Relaxed structures from a DFT study of SiF2I2 adsorbed on Si-terminated tetragonal MoSi2(112)

They can include metastable forms and reference structures, such as a clean host or a free molecule. Learned potentials proposed many of the starting structures, and made any amorphous part.

A slab (F2I2Mo24Si61), relaxed in rev-vdW-DF2 with the first 48 atoms held:
89
Lattice="12.8556 0 0 -3.222 9.6417 0 0 0 27.5" pbc="T T F"
Si 3.178 3.18 6
Si 9.606 3.18 6
Si -0.039 6.394 6
Si 6.389 6.394 6
Si 3.172 9.608 6
Si 9.6 9.608 6
Si 5.609 2.397 6.673
Si 12.036 2.397 6.673
Si 2.392 5.611 6.673
Si 8.82 5.611 6.673
Si -0.825 8.825 6.673
Si 5.603 8.825 6.673
Mo 1.581 1.583 7.321
Mo 8.009 1.583 7.321
Mo 4.793 4.797 7.321
Mo 11.22 4.797 7.321
Mo 1.576 8.011 7.321
Mo 8.004 8.011 7.321
Si 3.982 0.769 7.968
Si 10.41 0.769 7.968
Si 0.765 3.983 7.968
Si 7.193 3.983 7.968
Si 3.977 7.197 7.968
Si 10.404 7.197 7.968
Si 3.196 3.199 8.641
Si 9.624 3.199 8.641
Si -0.02 6.413 8.641
Si 6.407 6.413 8.641
Si 3.191 9.627 8.641
Si 9.619 9.627 8.641
Mo 5.597 2.385 9.289
Mo 12.024 2.385 9.289
Mo 2.38 5.599 9.289
Mo 8.808 5.599 9.289
Mo -0.836 8.813 9.289
Mo 5.591 8.813 9.289
Si 1.57 1.571 9.937
Si 7.997 1.571 9.937
Si 4.781 4.785 9.937
Si 11.209 4.785 9.937
Si 1.564 7.999 9.937
Si 7.992 7.999 9.937
Si 4 0.787 10.609
Si 10.428 0.787 10.609
Si 0.784 4.001 10.609
Si 7.212 4.001 10.609
Si 3.995 7.215 10.609
Si 10.423 7.215 10.609
Mo 3.189 3.189 11.262
Mo 9.616 3.188 11.261
Mo -0.026 6.403 11.268
Mo 6.399 6.403 11.263
Mo 3.183 9.616 11.262
Mo 9.61 9.618 11.262
Si 5.61 2.406 11.849
Si 8.819 5.617 11.844
Si -0.829 8.838 11.832
Si 12.036 2.403 11.857
Si 2.394 5.613 11.854
Si 5.603 8.831 11.851
Si 1.589 1.572 12.736
Si 8.02 1.57 12.732
Si 4.802 4.785 12.733
Si 11.23 4.782 12.731
Si 1.595 8 12.718
Si 8.012 7.998 12.73
Mo 4.026 0.808 13.167
Mo 10.452 0.808 13.169
Mo 0.809 4.02 13.168
Mo 7.236 4.022 13.17
Mo -2.41 7.236 13.16
Mo 4.018 7.236 13.169
Si 3.223 3.153 13.86
Si 9.654 3.152 13.858
Si 0.001 6.355 13.866
Si 6.431 6.365 13.861
Si 3.216 9.578 13.861
Si 9.643 9.574 13.861
Si -0.604 2.294 14.347
Si 5.823 2.3 14.326
Si 2.596 5.522 14.335
Si 9.035 5.521 14.312
Si -0.598 8.714 14.288
Si 5.815 8.732 14.33
I -1.119 4.858 17.175
I -1.09 8.893 17.642
F 9.144 6.871 17.701
Si -2.198 6.782 18.188
F 10.623 6.634 19.772

A slab (F2I2Mo24Si61), relaxed in rev-vdW-DF2 with the first 48 atoms held:
89
Lattice="12.8556 0 0 -3.222 9.6417 0 0 0 27.5" pbc="T T F"
Si 3.178 3.18 6
Si 9.606 3.18 6
Si -0.039 6.394 6
Si 6.389 6.394 6
Si 3.172 9.608 6
Si 9.6 9.608 6
Si 5.609 2.397 6.673
Si 12.036 2.397 6.673
Si 2.392 5.611 6.673
Si 8.82 5.611 6.673
Si -0.825 8.825 6.673
Si 5.603 8.825 6.673
Mo 1.581 1.583 7.321
Mo 8.009 1.583 7.321
Mo 4.793 4.797 7.321
Mo 11.22 4.797 7.321
Mo 1.576 8.011 7.321
Mo 8.004 8.011 7.321
Si 3.982 0.769 7.968
Si 10.41 0.769 7.968
Si 0.765 3.983 7.968
Si 7.193 3.983 7.968
Si 3.977 7.197 7.968
Si 10.404 7.197 7.968
Si 3.196 3.199 8.641
Si 9.624 3.199 8.641
Si -0.02 6.413 8.641
Si 6.407 6.413 8.641
Si 3.191 9.627 8.641
Si 9.619 9.627 8.641
Mo 5.597 2.385 9.289
Mo 12.024 2.385 9.289
Mo 2.38 5.599 9.289
Mo 8.808 5.599 9.289
Mo -0.836 8.813 9.289
Mo 5.591 8.813 9.289
Si 1.57 1.571 9.937
Si 7.997 1.571 9.937
Si 4.781 4.785 9.937
Si 11.209 4.785 9.937
Si 1.564 7.999 9.937
Si 7.992 7.999 9.937
Si 4 0.787 10.609
Si 10.428 0.787 10.609
Si 0.784 4.001 10.609
Si 7.212 4.001 10.609
Si 3.995 7.215 10.609
Si 10.423 7.215 10.609
Mo 3.188 3.192 11.262
Mo 9.617 3.19 11.262
Mo -0.028 6.402 11.261
Mo 6.401 6.404 11.261
Mo 3.185 9.617 11.263
Mo 9.61 9.617 11.259
Si 5.61 2.406 11.845
Si -0.827 8.834 11.837
Si 12.039 2.401 11.856
Si 2.393 5.616 11.857
Si 8.82 5.618 11.85
Si 5.604 8.83 11.853
Si 1.588 1.572 12.741
Si 8.019 1.572 12.731
Si 4.8 4.789 12.733
Si 11.23 4.785 12.73
Si 1.587 8 12.734
Si 8.012 8.001 12.734
Mo 4.026 0.81 13.154
Mo 10.451 0.808 13.169
Mo 0.807 4.021 13.168
Mo 7.235 4.021 13.167
Mo -2.409 7.236 13.168
Mo 4.019 7.235 13.167
Si 3.219 3.155 13.861
Si 9.648 3.156 13.858
Si 0.007 6.366 13.856
Si 6.432 6.372 13.858
Si 3.212 9.583 13.863
Si 9.642 9.588 13.856
Si -0.631 2.32 14.345
Si 5.797 2.318 14.317
Si 2.585 5.527 14.346
Si 9.017 5.528 14.329
Si -0.617 8.738 14.3
Si 5.791 8.748 14.334
I 1.874 1.504 17.302
I 1.541 8.217 17.319
F 5.151 1.846 17.541
Si 4.072 0.789 18.061
F 4.118 0.838 19.651

A slab (F2I2Mo24Si61), relaxed in rev-vdW-DF2 with the first 48 atoms held:
89
Lattice="12.8556 0 0 -3.222 9.6417 0 0 0 27.5" pbc="T T F"
Si 3.178 3.18 6
Si 9.606 3.18 6
Si -0.039 6.394 6
Si 6.389 6.394 6
Si 3.172 9.608 6
Si 9.6 9.608 6
Si 5.609 2.397 6.673
Si 12.036 2.397 6.673
Si 2.392 5.611 6.673
Si 8.82 5.611 6.673
Si -0.825 8.825 6.673
Si 5.603 8.825 6.673
Mo 1.581 1.583 7.321
Mo 8.009 1.583 7.321
Mo 4.793 4.797 7.321
Mo 11.22 4.797 7.321
Mo 1.576 8.011 7.321
Mo 8.004 8.011 7.321
Si 3.982 0.769 7.968
Si 10.41 0.769 7.968
Si 0.765 3.983 7.968
Si 7.193 3.983 7.968
Si 3.977 7.197 7.968
Si 10.404 7.197 7.968
Si 3.196 3.199 8.641
Si 9.624 3.199 8.641
Si -0.02 6.413 8.641
Si 6.407 6.413 8.641
Si 3.191 9.627 8.641
Si 9.619 9.627 8.641
Mo 5.597 2.385 9.289
Mo 12.024 2.385 9.289
Mo 2.38 5.599 9.289
Mo 8.808 5.599 9.289
Mo -0.836 8.813 9.289
Mo 5.591 8.813 9.289
Si 1.57 1.571 9.937
Si 7.997 1.571 9.937
Si 4.781 4.785 9.937
Si 11.209 4.785 9.937
Si 1.564 7.999 9.937
Si 7.992 7.999 9.937
Si 4 0.787 10.609
Si 10.428 0.787 10.609
Si 0.784 4.001 10.609
Si 7.212 4.001 10.609
Si 3.995 7.215 10.609
Si 10.423 7.215 10.609
Mo 3.188 3.19 11.261
Mo 9.616 3.189 11.263
Mo -0.028 6.404 11.263
Mo 6.402 6.402 11.262
Mo 3.184 9.618 11.262
Mo 9.611 9.617 11.262
Si 5.601 8.834 11.838
Si 5.608 2.403 11.853
Si 12.038 2.404 11.85
Si 2.39 5.618 11.852
Si 8.821 5.615 11.854
Si -0.823 8.829 11.856
Si 1.591 1.572 12.731
Si 8.02 1.573 12.73
Si 4.801 4.783 12.727
Si 11.23 4.785 12.733
Si 1.584 8.001 12.737
Si 8.02 7.999 12.724
Mo 4.023 0.809 13.161
Mo 10.454 0.808 13.165
Mo 0.807 4.022 13.169
Mo 7.236 4.02 13.17
Mo -2.41 7.236 13.169
Mo 4.02 7.234 13.159
Si 9.648 3.149 13.862
Si 3.221 3.152 13.86
Si 0.005 6.373 13.861
Si 6.428 6.357 13.855
Si 3.214 9.576 13.861
Si 9.644 9.583 13.86
Si -0.62 2.312 14.329
Si 5.82 2.297 14.331
Si 2.606 5.521 14.329
Si 9.033 5.515 14.335
Si 5.83 8.715 14.3
Si -0.633 8.75 14.343
F 7.804 1.095 17.364
I 1.997 8.682 17.353
I 5.955 7.755 17.704
Si 4.189 9.383 18.107
F 7.371 0.066 19.664

A slab (F2I2Mo24Si61), relaxed in rev-vdW-DF2 with the first 48 atoms held:
89
Lattice="12.8556 0 0 -3.222 9.6417 0 0 0 27.5" pbc="T T F"
Si 3.178 3.18 6
Si 9.606 3.18 6
Si -0.039 6.394 6
Si 6.389 6.394 6
Si 3.172 9.608 6
Si 9.6 9.608 6
Si 5.609 2.397 6.673
Si 12.036 2.397 6.673
Si 2.392 5.611 6.673
Si 8.82 5.611 6.673
Si -0.825 8.825 6.673
Si 5.603 8.825 6.673
Mo 1.581 1.583 7.321
Mo 8.009 1.583 7.321
Mo 4.793 4.797 7.321
Mo 11.22 4.797 7.321
Mo 1.576 8.011 7.321
Mo 8.004 8.011 7.321
Si 3.982 0.769 7.968
Si 10.41 0.769 7.968
Si 0.765 3.983 7.968
Si 7.193 3.983 7.968
Si 3.977 7.197 7.968
Si 10.404 7.197 7.968
Si 3.196 3.199 8.641
Si 9.624 3.199 8.641
Si -0.02 6.413 8.641
Si 6.407 6.413 8.641
Si 3.191 9.627 8.641
Si 9.619 9.627 8.641
Mo 5.597 2.385 9.289
Mo 12.024 2.385 9.289
Mo 2.38 5.599 9.289
Mo 8.808 5.599 9.289
Mo -0.836 8.813 9.289
Mo 5.591 8.813 9.289
Si 1.57 1.571 9.937
Si 7.997 1.571 9.937
Si 4.781 4.785 9.937
Si 11.209 4.785 9.937
Si 1.564 7.999 9.937
Si 7.992 7.999 9.937
Si 4 0.787 10.609
Si 10.428 0.787 10.609
Si 0.784 4.001 10.609
Si 7.212 4.001 10.609
Si 3.995 7.215 10.609
Si 10.423 7.215 10.609
Mo 3.189 3.19 11.262
Mo 9.616 3.192 11.262
Mo -0.027 6.404 11.261
Mo 6.4 6.402 11.261
Mo 3.182 9.617 11.259
Mo 9.613 9.617 11.263
Si 12.038 2.406 11.845
Si 5.601 8.834 11.837
Si 5.611 2.401 11.856
Si 2.392 5.618 11.85
Si 8.821 5.616 11.857
Si -0.823 8.83 11.853
Si 1.592 1.572 12.731
Si 8.016 1.572 12.741
Si 4.802 4.785 12.73
Si 11.228 4.788 12.733
Si 1.585 8.001 12.734
Si 8.015 7.999 12.734
Mo 4.024 0.808 13.168
Mo 10.454 0.81 13.154
Mo 0.807 4.021 13.167
Mo 7.235 4.021 13.168
Mo -2.409 7.235 13.167
Mo 4.019 7.236 13.168
Si 3.22 3.156 13.858
Si 9.647 3.155 13.861
Si 0.004 6.372 13.858
Si 6.435 6.366 13.856
Si 3.214 9.588 13.856
Si 9.64 9.583 13.863
Si -0.63 2.317 14.317
Si 5.797 2.32 14.345
Si 2.59 5.528 14.329
Si 9.014 5.526 14.346
Si -0.635 8.747 14.334
Si 5.811 8.738 14.299
I 8.296 1.508 17.302
I 7.961 8.219 17.323
F 11.574 1.849 17.538
Si 10.495 0.794 18.061
F 10.542 0.846 19.651

A slab (F2I2Mo24Si61), relaxed in rev-vdW-DF2 with the first 48 atoms held:
89
Lattice="12.8556 0 0 -3.222 9.6417 0 0 0 27.5" pbc="T T F"
Si 3.178 3.18 6
Si 9.606 3.18 6
Si -0.039 6.394 6
Si 6.389 6.394 6
Si 3.172 9.608 6
Si 9.6 9.608 6
Si 5.609 2.397 6.673
Si 12.036 2.397 6.673
Si 2.392 5.611 6.673
Si 8.82 5.611 6.673
Si -0.825 8.825 6.673
Si 5.603 8.825 6.673
Mo 1.581 1.583 7.321
Mo 8.009 1.583 7.321
Mo 4.793 4.797 7.321
Mo 11.22 4.797 7.321
Mo 1.576 8.011 7.321
Mo 8.004 8.011 7.321
Si 3.982 0.769 7.968
Si 10.41 0.769 7.968
Si 0.765 3.983 7.968
Si 7.193 3.983 7.968
Si 3.977 7.197 7.968
Si 10.404 7.197 7.968
Si 3.196 3.199 8.641
Si 9.624 3.199 8.641
Si -0.02 6.413 8.641
Si 6.407 6.413 8.641
Si 3.191 9.627 8.641
Si 9.619 9.627 8.641
Mo 5.597 2.385 9.289
Mo 12.024 2.385 9.289
Mo 2.38 5.599 9.289
Mo 8.808 5.599 9.289
Mo -0.836 8.813 9.289
Mo 5.591 8.813 9.289
Si 1.57 1.571 9.937
Si 7.997 1.571 9.937
Si 4.781 4.785 9.937
Si 11.209 4.785 9.937
Si 1.564 7.999 9.937
Si 7.992 7.999 9.937
Si 4 0.787 10.609
Si 10.428 0.787 10.609
Si 0.784 4.001 10.609
Si 7.212 4.001 10.609
Si 3.995 7.215 10.609
Si 10.423 7.215 10.609
Mo 3.191 3.188 11.262
Mo 9.616 3.19 11.263
Mo -0.027 6.404 11.262
Mo 6.4 6.403 11.262
Mo 3.183 9.617 11.263
Mo 9.611 9.618 11.261
Si 2.39 5.62 11.838
Si 5.61 2.401 11.853
Si 12.035 2.404 11.852
Si 8.821 5.616 11.857
Si -0.825 8.831 11.853
Si 5.605 8.832 11.85
Si 1.59 1.57 12.727
Si 8.019 1.571 12.733
Si 4.808 4.785 12.724
Si 11.228 4.787 12.736
Si 1.587 8.001 12.73
Si 8.013 7.999 12.732
Mo 4.025 0.807 13.17
Mo 10.451 0.809 13.169
Mo 0.808 4.021 13.16
Mo 7.235 4.022 13.169
Mo -2.41 7.237 13.161
Mo 4.021 7.236 13.165
Si 3.217 3.143 13.855
Si 9.649 3.159 13.861
Si 0.003 6.362 13.861
Si 6.433 6.369 13.86
Si 3.215 9.577 13.862
Si 9.644 9.58 13.86
Si -0.605 2.307 14.33
Si 5.822 2.301 14.335
Si 2.62 5.501 14.3
Si 9.013 5.535 14.344
Si -0.613 8.725 14.331
Si 5.803 8.739 14.329
F 1.439 7.542 17.342
I -1.179 5.528 17.363
I 2.764 4.541 17.705
Si 1.028 6.202 18.1
F 0.999 6.542 19.654
